Relaxed point defects in MgAl2C2 (P-3m1)

Each is one defect in a periodic cell, named by the atoms that it adds and removes. Nearby atoms may have rearranged, and its site needn't be the most stable one. Unless it was free, the lattice is the bulk crystal's, which may come from another functional.

Mg in place of one C atom (Al36C35Mg19, charge -2), loosely relaxed in r2SCAN+rVV10:
90
Lattice="10.1096 0 0 5.0548 8.7552 0 0 0 11.5443" pbc="T T T"
Mg 1.973 3.086 0.007
Mg 8.125 3.086 0.023
Mg 5.069 8.406 0.034
Mg 5.051 2.881 0.065
Mg 6.781 5.857 0.065
Mg 13.45 5.852 0.065
Mg 10.105 1.942 0.902
C 3.439 1.951 1.599
C 6.653 1.962 1.596
C 5.043 4.856 1.593
C 8.361 4.916 1.584
C 11.829 4.92 1.576
C 6.754 7.7 1.597
C 13.458 7.694 1.615
C 10.105 7.778 1.584
Al 1.766 0.919 2.036
Al 8.336 0.923 2.04
Al 10.096 3.992 2.04
Al 5.054 0.959 2.058
Al 3.38 3.9 2.096
Al 6.714 3.906 2.098
Al 5.056 6.777 2.102
Al 8.435 6.815 2.055
Al 11.783 6.813 2.056
Al 10.112 1.945 3.597
Al 3.372 1.933 3.774
Al 6.732 1.94 3.777
Al 5.045 4.857 3.8
Al 8.417 4.875 3.784
Al 11.783 4.871 3.779
Al 6.746 7.776 3.778
Al 10.11 7.781 3.793
Al 13.472 7.776 3.768
C 5.059 0.969 4.249
C 3.365 3.892 4.232
C 6.735 3.896 4.234
C 5.058 6.804 4.24
C 8.434 6.818 4.248
C 11.792 6.816 4.247
C 1.713 0.956 4.286
C 8.406 0.96 4.272
C 10.105 3.929 4.278
Mg 10.111 0.075 5.742
Mg 8.491 2.884 5.746
Mg 11.734 2.877 5.747
Mg 3.344 0.012 5.781
Mg 6.773 0.02 5.781
Mg 5.055 2.901 5.791
Mg 6.74 5.845 5.793
Mg 10.108 5.808 5.787
Mg 13.468 5.847 5.788
C 6.731 1.949 7.309
C 10.111 1.944 7.253
C 3.38 1.951 7.313
C 5.053 4.862 7.339
C 8.412 4.861 7.316
C 11.807 4.866 7.316
C 6.736 7.763 7.314
C 10.107 7.778 7.338
C 13.481 7.77 7.318
Al 1.664 0.987 7.804
Al 5.061 0.969 7.773
Al 8.456 0.993 7.804
Al 3.372 3.891 7.773
Al 6.745 3.89 7.774
Al 10.117 3.862 7.808
Al 5.057 6.815 7.775
Al 8.429 6.809 7.778
Al 11.796 6.815 7.777
Al 3.391 1.933 9.472
Al 6.727 1.935 9.474
Al 5.058 4.864 9.529
Al 8.434 4.881 9.477
Al 11.796 4.888 9.475
Al 6.761 7.777 9.475
Al 10.112 7.78 9.51
Al 13.467 7.782 9.481
Al 10.118 1.948 9.768
C 1.758 0.941 9.864
C 8.375 0.955 9.874
C 10.121 3.968 9.872
C 5.063 0.972 9.975
C 3.38 3.896 9.978
C 6.745 3.894 9.97
C 5.062 6.813 9.977
C 8.434 6.814 9.976
C 11.803 6.819 9.978
Mg 3.352 0.013 11.513
Mg 6.753 0.015 11.51
Mg 10.118 5.807 11.518

Mg in place of one C atom (Al36C35Mg19, charge +3, atomic moments summing to 0.4 μB), loosely relaxed in r2SCAN+rVV10:
90
Lattice="10.1096 0 0 5.0548 8.7552 0 0 0 11.5443" pbc="T T T"
Mg 5.06 2.924 0.002
Mg 8.004 3.216 0.023
Mg 6.761 5.847 0.021
Mg 13.477 5.842 0.008
Mg 5.079 8.217 0.045
Mg 10.109 1.925 0.193
C 3.346 1.962 1.561
C 6.733 1.978 1.563
C 5.031 4.835 1.594
C 11.811 4.849 1.561
C 8.352 4.89 1.582
C 6.722 7.693 1.59
C 13.501 7.726 1.578
C 10.104 7.778 1.555
Al 1.721 0.866 2.043
Al 5.05 0.961 2.03
Al 10.059 3.974 2.019
Al 8.428 6.81 2.033
Al 11.782 6.807 2.03
Al 8.359 0.908 2.064
Al 3.393 3.906 2.125
Al 6.686 3.926 2.129
Al 5.058 6.722 2.138
Al 10.107 7.78 3.739
Al 3.362 1.934 3.766
Al 6.722 1.949 3.775
Al 8.4 4.881 3.775
Al 11.784 4.863 3.766
Al 6.744 7.735 3.782
Al 13.475 7.745 3.78
Al 10.111 1.941 3.88
Al 5.037 4.841 3.865
C 1.673 0.951 4.165
C 5.052 0.97 4.209
C 8.43 0.966 4.16
C 10.094 3.881 4.161
C 8.441 6.815 4.24
C 11.785 6.808 4.217
C 3.349 3.877 4.255
C 6.737 3.888 4.262
C 5.053 6.793 4.267
Mg 5.05 2.898 5.819
Mg 1.747 2.96 5.796
Mg 8.368 2.965 5.789
Mg 6.743 5.835 5.826
Mg 13.463 5.835 5.821
Mg 10.105 5.909 5.777
Mg 5.064 8.681 5.787
Mg 8.478 8.718 5.777
Mg 11.741 8.722 5.778
C 3.374 1.947 7.329
C 6.746 1.947 7.337
C 10.113 1.954 7.284
C 5.057 4.866 7.335
C 8.423 4.871 7.33
C 11.799 4.874 7.326
C 6.739 7.785 7.333
C 10.112 7.788 7.319
C 13.484 7.79 7.333
Al 1.703 0.973 7.728
Al 8.423 0.975 7.722
Al 10.116 3.921 7.73
Al 5.064 0.974 7.807
Al 3.384 3.902 7.809
Al 6.738 3.9 7.81
Al 5.059 6.808 7.809
Al 8.434 6.823 7.802
Al 11.798 6.827 7.804
Al 10.117 1.962 9.361
Al 3.373 1.938 9.5
Al 6.76 1.941 9.51
Al 5.063 4.872 9.511
Al 8.446 4.88 9.496
Al 11.786 4.885 9.492
Al 6.752 7.806 9.504
Al 10.116 7.793 9.513
Al 13.483 7.811 9.51
C 1.662 1.012 10.039
C 5.069 0.985 9.977
C 3.393 3.913 9.955
C 6.739 3.915 9.963
C 10.125 3.876 10.022
C 5.067 6.803 9.966
C 8.437 6.828 9.979
C 11.806 6.83 9.976
C 8.477 1.011 10.061
Mg 2.12 3.193 11.528
Mg 10.109 5.868 11.512
Mg 8.445 8.747 11.517
Mg 11.784 8.754 11.52

Mg in place of one C atom (Al36C35Mg19, charge +1, atomic moments summing to 0.4 μB), loosely relaxed in r2SCAN+rVV10:
90
Lattice="10.1096 0 0 5.0548 8.7552 0 0 0 11.5443" pbc="T T T"
Mg 3.351 0.034 0.018
Mg 6.763 0.039 0.019
Mg 5.058 2.948 0.011
Mg 6.799 5.826 0.047
Mg 13.438 5.828 0.038
Mg 10.132 1.76 0.207
Mg 5.066 8.103 0.154
C 3.277 1.909 1.582
C 6.796 1.918 1.581
C 5.037 4.762 1.609
C 8.377 4.878 1.582
C 11.805 4.858 1.58
C 6.72 7.625 1.645
C 13.499 7.655 1.631
C 10.103 7.773 1.574
Al 10.075 3.828 1.903
Al 5.05 0.953 2.045
Al 1.589 0.819 2.101
Al 8.525 0.869 2.086
Al 3.362 3.862 2.116
Al 6.728 3.877 2.113
Al 8.441 6.788 2.062
Al 11.776 6.79 2.057
Al 5.057 6.647 2.185
Al 3.333 1.893 3.771
Al 6.769 1.903 3.761
Al 10.127 1.909 3.842
Al 8.45 4.842 3.756
Al 11.751 4.837 3.751
Al 6.748 7.696 3.813
Al 13.475 7.712 3.799
Al 10.108 7.775 3.764
Al 5.045 4.766 3.859
C 8.434 0.914 4.246
C 5.059 0.968 4.211
C 3.334 3.845 4.243
C 6.767 3.851 4.245
C 10.106 3.857 4.247
C 11.777 6.789 4.234
C 1.695 0.895 4.283
C 5.055 6.727 4.283
C 8.455 6.785 4.252
Mg 6.729 0.002 5.781
Mg 5.058 2.853 5.801
Mg 8.424 2.954 5.778
Mg 11.806 2.957 5.787
Mg 6.752 5.806 5.811
Mg 13.462 5.817 5.803
Mg 10.107 5.899 5.759
Mg 5.06 8.733 5.789
Mg 8.434 8.75 5.789
C 3.377 1.975 7.341
C 6.731 1.972 7.337
C 10.108 2.009 7.293
C 5.057 4.887 7.347
C 8.397 4.919 7.314
C 11.822 4.924 7.306
C 10.108 7.817 7.334
C 13.492 7.824 7.339
C 6.726 7.824 7.351
Al 10.114 3.994 7.742
Al 1.689 1.016 7.764
Al 5.057 0.996 7.813
Al 8.424 1.015 7.761
Al 3.384 3.924 7.796
Al 6.738 3.919 7.797
Al 5.057 6.833 7.802
Al 8.42 6.87 7.797
Al 11.805 6.876 7.79
Al 10.106 2.058 9.367
Al 3.369 1.978 9.511
Al 6.745 1.974 9.512
Al 5.062 4.9 9.521
Al 8.43 4.939 9.466
Al 11.798 4.952 9.455
Al 6.734 7.847 9.516
Al 10.112 7.827 9.54
Al 13.49 7.849 9.515
C 10.124 4.003 9.873
C 5.06 1.025 9.997
C 1.658 1.064 9.986
C 8.46 1.058 9.98
C 3.382 3.95 9.974
C 6.744 3.943 9.978
C 5.062 6.83 9.975
C 8.421 6.873 9.991
C 11.813 6.879 9.988
Mg 1.98 3.244 11.499
Mg 8.133 3.209 11.529
Mg 10.107 5.858 11.527

Mg in place of one C atom (Al36C35Mg19, charge -1, atomic moments summing to 0.4 μB), loosely relaxed in r2SCAN+rVV10:
90
Lattice="10.1096 0 0 5.0548 8.7552 0 0 0 11.5443" pbc="T T T"
Mg 5.052 2.901 0.039
Mg 13.458 5.847 0.045
Mg 5.101 8.392 0.017
Mg 6.782 5.858 0.052
Mg 10.097 1.94 0.909
C 3.39 1.94 1.588
C 6.692 1.956 1.584
C 5.03 4.837 1.592
C 8.346 4.922 1.582
C 11.811 4.893 1.579
C 6.748 7.67 1.601
C 13.467 7.703 1.6
C 10.106 7.779 1.58
Al 5.05 0.959 2.049
Al 1.752 0.85 2.062
Al 8.323 0.887 2.097
Al 3.364 3.889 2.093
Al 6.712 3.907 2.095
Al 10.059 4.017 2.057
Al 5.055 6.757 2.101
Al 8.438 6.813 2.056
Al 11.78 6.807 2.051
Al 10.109 1.953 3.648
Al 3.362 1.929 3.778
Al 6.724 1.95 3.789
Al 5.035 4.842 3.807
Al 8.404 4.881 3.8
Al 11.781 4.869 3.788
Al 6.741 7.747 3.795
Al 13.478 7.749 3.791
Al 10.109 7.782 3.795
C 5.055 0.973 4.238
C 8.4 0.951 4.245
C 3.354 3.882 4.233
C 6.73 3.895 4.237
C 5.055 6.785 4.244
C 11.79 6.812 4.243
C 1.704 0.943 4.266
C 10.098 3.931 4.276
C 8.436 6.818 4.256
Mg 3.346 0.01 5.787
Mg 6.771 0.016 5.792
Mg 10.116 0.064 5.76
Mg 5.049 2.9 5.797
Mg 8.483 2.898 5.765
Mg 11.747 2.89 5.766
Mg 6.732 5.836 5.81
Mg 10.109 5.815 5.792
Mg 13.471 5.836 5.8
C 10.114 1.95 7.246
C 3.385 1.954 7.31
C 6.74 1.952 7.31
C 5.055 4.865 7.339
C 8.416 4.867 7.314
C 11.811 4.873 7.314
C 6.739 7.773 7.313
C 10.113 7.783 7.332
C 13.487 7.78 7.316
Al 1.667 0.996 7.804
Al 5.067 0.972 7.773
Al 8.463 0.999 7.808
Al 3.375 3.894 7.777
Al 6.748 3.894 7.776
Al 10.12 3.868 7.806
Al 5.06 6.82 7.777
Al 8.434 6.817 7.774
Al 11.802 6.824 7.776
Al 3.398 1.935 9.466
Al 6.735 1.94 9.478
Al 5.063 4.871 9.52
Al 8.436 4.893 9.463
Al 11.799 4.898 9.465
Al 6.767 7.782 9.467
Al 10.118 7.787 9.505
Al 13.474 7.789 9.483
Al 10.123 1.954 9.76
C 1.76 0.951 9.873
C 8.389 0.963 9.897
C 10.124 3.973 9.875
C 5.07 0.979 9.974
C 3.385 3.902 9.973
C 6.748 3.903 9.967
C 5.068 6.816 9.973
C 8.44 6.822 9.972
C 11.809 6.826 9.977
Mg 3.362 0.012 11.497
Mg 6.76 0.016 11.501
Mg 1.962 3.095 11.502
Mg 8.143 3.135 11.537
Mg 10.115 5.822 11.501

Al in place of one C atom (Al37C35Mg18, charge -1), loosely relaxed in r2SCAN+rVV10:
90
Lattice="10.1096 0 0 5.0548 8.7552 0 0 0 11.5443" pbc="T T T"
Mg 5.053 2.895 0.044
Mg 1.949 3.071 0.019
Mg 8.154 3.066 0.021
Mg 13.457 5.849 0.045
Mg 6.767 5.851 0.045
Mg 5.056 8.444 0.024
Al 10.108 1.945 1.087
C 3.437 1.959 1.588
C 6.666 1.965 1.586
C 5.049 4.858 1.587
C 8.366 4.912 1.574
C 11.84 4.914 1.581
C 6.753 7.705 1.579
C 13.462 7.705 1.59
C 10.107 7.78 1.57
Al 1.824 0.891 2.035
Al 8.288 0.894 2.033
Al 5.056 0.964 2.047
Al 10.107 4.054 2.036
Al 8.436 6.817 2.043
Al 11.786 6.816 2.045
Al 3.393 3.906 2.091
Al 6.715 3.909 2.088
Al 5.058 6.777 2.089
Al 10.111 1.947 3.653
Al 3.384 1.946 3.777
Al 6.726 1.949 3.775
Al 5.053 4.862 3.806
Al 8.413 4.879 3.779
Al 11.802 4.878 3.778
Al 6.746 7.766 3.776
Al 10.111 7.783 3.801
Al 13.476 7.767 3.774
C 1.713 0.959 4.223
C 5.06 0.974 4.247
C 8.408 0.963 4.22
C 3.374 3.896 4.235
C 6.741 3.898 4.232
C 10.111 3.928 4.221
C 5.06 6.808 4.233
C 8.434 6.818 4.244
C 11.796 6.817 4.246
Mg 3.334 0.017 5.799
Mg 6.779 0.021 5.795
Mg 10.111 0.062 5.752
Mg 5.055 2.903 5.795
Mg 8.479 2.892 5.754
Mg 11.743 2.888 5.756
Mg 6.747 5.844 5.797
Mg 10.108 5.797 5.801
Mg 13.47 5.846 5.794
C 10.108 1.944 7.154
C 3.368 1.948 7.319
C 6.736 1.945 7.315
C 5.052 4.862 7.339
C 8.417 4.858 7.317
C 11.797 4.859 7.319
C 6.734 7.774 7.316
C 10.106 7.778 7.333
C 13.479 7.777 7.318
Al 1.626 1.009 7.817
Al 5.056 0.971 7.774
Al 8.486 1.01 7.815
Al 10.113 3.821 7.818
Al 3.368 3.89 7.776
Al 6.744 3.888 7.774
Al 5.055 6.816 7.776
Al 8.426 6.809 7.777
Al 11.795 6.811 7.776
Al 3.381 1.935 9.476
Al 6.728 1.936 9.475
Al 5.055 4.864 9.524
Al 8.429 4.874 9.477
Al 11.793 4.878 9.476
Al 6.752 7.78 9.476
Al 10.108 7.78 9.485
Al 13.467 7.78 9.477
C 1.737 0.95 9.887
C 8.382 0.953 9.891
Al 10.111 1.946 9.933
C 10.116 3.95 9.888
C 5.059 0.97 9.969
C 3.376 3.895 9.984
C 6.742 3.894 9.977
C 5.059 6.812 9.978
C 8.431 6.814 9.969
C 11.796 6.817 9.97
Mg 10.111 5.846 11.483
Mg 8.437 8.749 11.48
Mg 11.778 8.747 11.481

One Mg vacancy (Al72C72Mg35, charge -2), relaxed in r2SCAN+rVV10:
179
Lattice="10.1096 -5.8368 -5.7722 0 11.6736 -5.7722 10.1096 5.8368 5.7722" pbc="T T T"
Al 10.109 3.98 -9.631
Al 8.502 6.764 -9.632
Al 11.717 6.764 -9.632
Al 10.109 1.992 -7.83
Al 8.413 4.858 -7.829
Al 11.805 4.858 -7.829
Al 6.779 7.759 -7.83
Al 10.109 7.795 -7.829
Al 13.439 7.759 -7.83
C 10.109 -1.967 -7.32
C 8.434 0.979 -7.339
C 11.785 0.979 -7.339
C 6.721 3.881 -7.308
C 10.109 3.909 -7.316
C 13.498 3.881 -7.308
C 5.064 6.815 -7.339
C 8.44 6.801 -7.316
C 11.779 6.801 -7.316
C 15.155 6.815 -7.339
C 3.351 9.74 -7.32
C 6.74 9.718 -7.339
C 10.109 9.749 -7.308
C 13.479 9.718 -7.339
C 16.868 9.74 -7.32
Mg 8.439 -2.942 -5.772
Mg 6.743 -0.006 -5.772
Mg 10.11 0.021 -5.791
Mg 5.055 2.918 -5.772
Mg 8.431 2.932 -5.786
Mg 11.788 2.932 -5.786
Mg 3.366 5.843 -5.772
Mg 6.754 5.835 -5.786
Mg 10.109 5.837 -5.822
Mg 13.464 5.835 -5.786
Mg 5.073 8.745 -5.791
Mg 8.433 8.743 -5.786
Mg 11.786 8.743 -5.786
Mg 15.146 8.745 -5.791
Mg 1.671 8.779 -5.773
C 10.109 -3.817 -4.173
C 8.417 -0.958 -4.212
C 11.801 -0.958 -4.212
C 6.744 1.948 -4.215
C 10.109 1.947 -4.214
C 13.475 1.948 -4.215
C 5.059 4.865 -4.215
C 8.424 4.863 -4.21
C 11.794 4.863 -4.21
C 15.159 4.865 -4.215
C 3.379 7.767 -4.212
C 6.741 7.78 -4.214
C 10.109 7.782 -4.21
C 13.478 7.781 -4.214
C 16.839 7.767 -4.212
C 1.749 10.662 -4.173
C 5.072 10.698 -4.212
C 8.425 10.695 -4.215
C 11.794 10.695 -4.215
C 15.147 10.699 -4.212
C 18.469 10.662 -4.173
Al 6.741 -1.952 -3.752
Al 13.478 -1.952 -3.752
Al 5.062 0.972 -3.754
Al 8.424 0.98 -3.751
Al 11.795 0.98 -3.751
Al 15.157 0.972 -3.754
Al 3.373 3.897 -3.754
Al 6.742 3.892 -3.753
Al 10.109 3.895 -3.754
Al 13.476 3.893 -3.753
Al 16.846 3.898 -3.754
Al 1.68 6.813 -3.752
Al 5.061 6.805 -3.751
Al 8.427 6.807 -3.755
Al 11.791 6.808 -3.755
Al 15.158 6.806 -3.751
Al 18.538 6.813 -3.752
Al 6.746 9.724 -3.751
Al 10.109 9.724 -3.753
Al 13.473 9.724 -3.751
Al 5.049 12.648 -3.752
Al 8.42 12.64 -3.754
Al 11.798 12.64 -3.754
Al 15.17 12.648 -3.752
Al 10.109 -1.912 -3.743
Al 3.399 9.711 -3.743
Al 16.82 9.711 -3.743
Al 5.049 -0.975 -2.02
Al 8.42 -0.966 -2.018
Al 11.798 -0.966 -2.018
Al 15.17 -0.975 -2.021
Al 6.746 1.949 -2.021
Al 10.109 1.949 -2.02
Al 13.473 1.949 -2.021
Al 3.399 1.963 -2.03
Al 16.82 1.963 -2.03
Al 1.68 4.86 -2.021
Al 5.061 4.868 -2.021
Al 8.427 4.866 -2.018
Al 11.791 4.866 -2.018
Al 15.158 4.868 -2.021
Al 18.539 4.86 -2.02
Al 3.373 7.776 -2.018
Al 6.742 7.781 -2.02
Al 10.109 7.779 -2.018
Al 13.476 7.781 -2.02
Al 16.846 7.776 -2.018
Al 5.062 10.701 -2.018
Al 8.424 10.693 -2.021
Al 11.795 10.693 -2.022
Al 15.157 10.701 -2.018
Al 6.741 13.625 -2.021
Al 10.109 13.585 -2.03
Al 13.478 13.625 -2.02
C 1.75 1.011 -1.6
C 5.072 0.975 -1.561
C 8.425 0.979 -1.557
C 11.794 0.979 -1.557
C 15.147 0.975 -1.561
C 18.469 1.011 -1.6
C 3.379 3.906 -1.561
C 6.741 3.893 -1.559
C 10.109 3.892 -1.562
C 13.478 3.893 -1.559
C 16.839 3.906 -1.561
C 5.059 6.808 -1.557
C 8.424 6.81 -1.563
C 11.795 6.81 -1.563
C 15.16 6.808 -1.558
C 6.744 9.726 -1.557
C 10.109 9.726 -1.559
C 13.475 9.726 -1.557
C 8.417 12.631 -1.561
C 11.802 12.631 -1.561
C 10.109 15.49 -1.6
Mg 3.342 0 0
Mg 6.733 0 0
Mg 10.109 0 0
Mg 13.486 0 0
Mg 16.875 0 0
Mg 1.671 2.895 0
Mg 5.073 2.928 0.018
Mg 8.433 2.931 0.013
Mg 11.785 2.931 0.013
Mg 15.146 2.929 0.018
Mg 3.366 5.831 0
Mg 6.755 5.838 0.013
Mg 10.109 5.837 0.049
Mg 13.464 5.838 0.013
Mg 8.431 8.742 0.013
Mg 11.788 8.742 0.013
Mg 5.055 8.755 0
Mg 6.743 11.68 0
Mg 10.109 11.653 0.018
Mg 8.438 14.616 0
C 3.35 1.934 1.547
C 10.109 1.924 1.535
C 16.868 1.934 1.547
C 8.44 4.872 1.543
C 11.779 4.872 1.544
C 6.721 7.792 1.535
C 10.109 7.764 1.544
C 13.498 7.792 1.535
C 10.109 13.64 1.547
C 6.74 1.956 1.567
C 13.479 1.956 1.567
C 5.064 4.858 1.567
C 15.155 4.858 1.567
C 8.433 10.694 1.567
C 11.785 10.694 1.567
Al 6.779 3.914 2.057
Al 10.109 3.879 2.057
Al 13.44 3.914 2.058
Al 8.413 6.816 2.056
Al 11.805 6.816 2.056
Al 10.109 9.682 2.058
Al 8.502 4.909 3.859
Al 11.717 4.909 3.859
Al 10.11 7.693 3.859

One Al vacancy (Al71C72Mg36, charge -3), relaxed in r2SCAN+rVV10:
179
Lattice="10.1096 -5.8368 -5.7722 0 11.6736 -5.7722 10.1096 5.8368 5.7722" pbc="T T T"
Mg 10.11 5.893 -11.486
Al 10.11 3.899 -9.494
Al 8.568 6.893 -9.339
Al 11.652 6.893 -9.339
Al 10.11 1.929 -7.776
Al 8.38 4.849 -7.793
Al 11.841 4.849 -7.794
Al 6.704 7.751 -7.793
Al 13.516 7.751 -7.793
C 10.11 -1.942 -7.358
C 8.417 0.964 -7.334
C 11.802 0.964 -7.334
C 6.702 3.852 -7.338
C 10.11 3.885 -7.339
C 13.518 3.852 -7.338
C 8.298 6.737 -7.281
C 11.922 6.737 -7.281
C 5.001 6.797 -7.338
C 15.219 6.797 -7.338
C 3.358 9.727 -7.334
C 6.734 9.733 -7.338
C 13.487 9.733 -7.338
C 16.862 9.727 -7.334
C 10.11 9.876 -7.28
Mg 10.111 6.08 -6.095
Mg 8.634 8.637 -6.093
Mg 11.592 8.639 -6.089
Mg 6.748 -0.02 -5.761
Mg 13.472 -0.02 -5.761
Mg 8.42 2.926 -5.778
Mg 11.799 2.925 -5.778
Mg 6.741 5.837 -5.815
Mg 13.48 5.836 -5.815
Mg 5.059 8.748 -5.778
Mg 15.161 8.749 -5.778
Mg 1.671 8.773 -5.762
Mg 18.549 8.773 -5.762
Mg 8.474 -2.946 -5.714
Mg 11.746 -2.946 -5.714
Mg 10.11 -0.105 -5.688
Mg 3.279 11.726 -5.689
Mg 16.941 11.727 -5.689
C 10.11 -3.891 -4.428
C 10.11 7.782 -4.281
C 8.44 -0.984 -4.185
C 11.781 -0.984 -4.184
C 6.731 1.944 -4.224
C 13.488 1.944 -4.224
C 10.11 1.962 -4.22
C 5.038 4.854 -4.227
C 8.395 4.853 -4.214
C 11.824 4.852 -4.214
C 15.181 4.854 -4.227
C 3.365 7.775 -4.224
C 6.717 7.761 -4.214
C 13.502 7.762 -4.215
C 16.855 7.775 -4.224
C 1.684 10.718 -4.186
C 5.07 10.692 -4.22
C 8.431 10.731 -4.214
C 11.789 10.73 -4.215
C 15.151 10.692 -4.22
C 18.537 10.718 -4.185
Al 5.05 0.97 -3.754
Al 15.17 0.97 -3.754
Al 3.36 3.885 -3.765
Al 6.723 3.892 -3.766
Al 10.11 3.94 -3.819
Al 13.497 3.893 -3.766
Al 16.86 3.885 -3.765
Al 1.681 6.806 -3.754
Al 5.048 6.794 -3.766
Al 8.426 6.809 -3.834
Al 11.794 6.809 -3.833
Al 15.171 6.795 -3.766
Al 18.539 6.806 -3.754
Al 3.377 9.723 -3.75
Al 6.782 9.703 -3.819
Al 10.109 9.727 -3.833
Al 13.438 9.703 -3.818
Al 16.844 9.723 -3.75
Al 5.062 12.644 -3.75
Al 15.158 12.644 -3.75
Al 8.434 12.66 -3.766
Al 11.786 12.659 -3.766
Al 6.747 -1.949 -3.722
Al 13.473 -1.949 -3.722
Al 8.423 0.98 -3.75
Al 11.797 0.98 -3.75
Al 10.11 -2.111 -3.566
Al 8.421 4.873 -2.064
Al 11.799 4.873 -2.064
Al 6.746 7.774 -2.064
Al 10.11 7.782 -2.079
Al 13.474 7.774 -2.064
Al 8.435 10.7 -2.064
Al 11.785 10.7 -2.064
Al 5.041 -0.964 -2.004
Al 15.179 -0.964 -2.004
Al 8.434 -0.925 -2.021
Al 11.785 -0.926 -2.021
Al 3.363 1.946 -2.021
Al 16.857 1.946 -2.021
Al 6.726 1.966 -2.028
Al 10.11 1.985 -2.047
Al 13.493 1.966 -2.028
Al 1.681 4.858 -2.021
Al 5.045 4.859 -2.031
Al 15.174 4.859 -2.031
Al 18.539 4.858 -2.021
Al 3.381 7.761 -2.029
Al 16.839 7.761 -2.029
Al 5.089 10.682 -2.047
Al 15.132 10.682 -2.047
Al 6.765 13.621 -2.028
Al 10.11 13.63 -2.032
Al 13.456 13.621 -2.028
C 1.687 0.973 -1.586
C 5.05 0.985 -1.562
C 8.41 1.027 -1.566
C 11.811 1.027 -1.566
C 15.17 0.985 -1.562
C 18.533 0.973 -1.587
C 3.365 3.889 -1.566
C 6.73 3.906 -1.563
C 10.11 3.919 -1.57
C 13.49 3.906 -1.563
C 16.855 3.889 -1.566
C 5.063 6.795 -1.564
C 8.432 6.814 -1.587
C 11.788 6.814 -1.587
C 15.157 6.795 -1.564
C 6.764 9.715 -1.57
C 10.11 9.72 -1.588
C 13.457 9.715 -1.571
C 8.442 12.648 -1.564
C 11.778 12.648 -1.564
C 10.11 15.571 -1.567
Mg 6.748 0 -0.005
Mg 10.11 0 -0.043
Mg 13.472 0 -0.006
Mg 5.034 2.922 0.011
Mg 8.421 2.934 -0.026
Mg 11.799 2.933 -0.026
Mg 15.186 2.923 0.01
Mg 6.74 5.837 -0.023
Mg 10.11 5.845 -0.043
Mg 13.48 5.837 -0.023
Mg 5.066 8.744 -0.025
Mg 15.153 8.744 -0.025
Mg 8.432 8.752 -0.043
Mg 11.788 8.751 -0.043
Mg 6.755 11.669 -0.025
Mg 10.11 11.674 -0.023
Mg 13.465 11.669 -0.025
C 6.744 1.953 1.548
C 10.11 1.964 1.545
C 13.476 1.953 1.548
C 8.424 4.866 1.543
C 11.796 4.866 1.543
C 6.741 7.78 1.543
C 10.11 7.782 1.541
C 13.478 7.78 1.543
C 8.427 10.7 1.543
C 11.792 10.7 1.543
C 3.354 1.938 1.588
C 16.866 1.938 1.587
C 5.056 4.864 1.556
C 15.164 4.864 1.556
C 10.11 13.618 1.556
Al 6.741 3.896 2.018
Al 10.11 3.903 2.007
Al 13.479 3.896 2.018
Al 8.426 6.81 2.012
Al 11.794 6.81 2.012
Al 10.11 9.727 2.012
Al 8.429 4.871 3.751
Al 11.791 4.871 3.751
Al 10.11 7.783 3.759
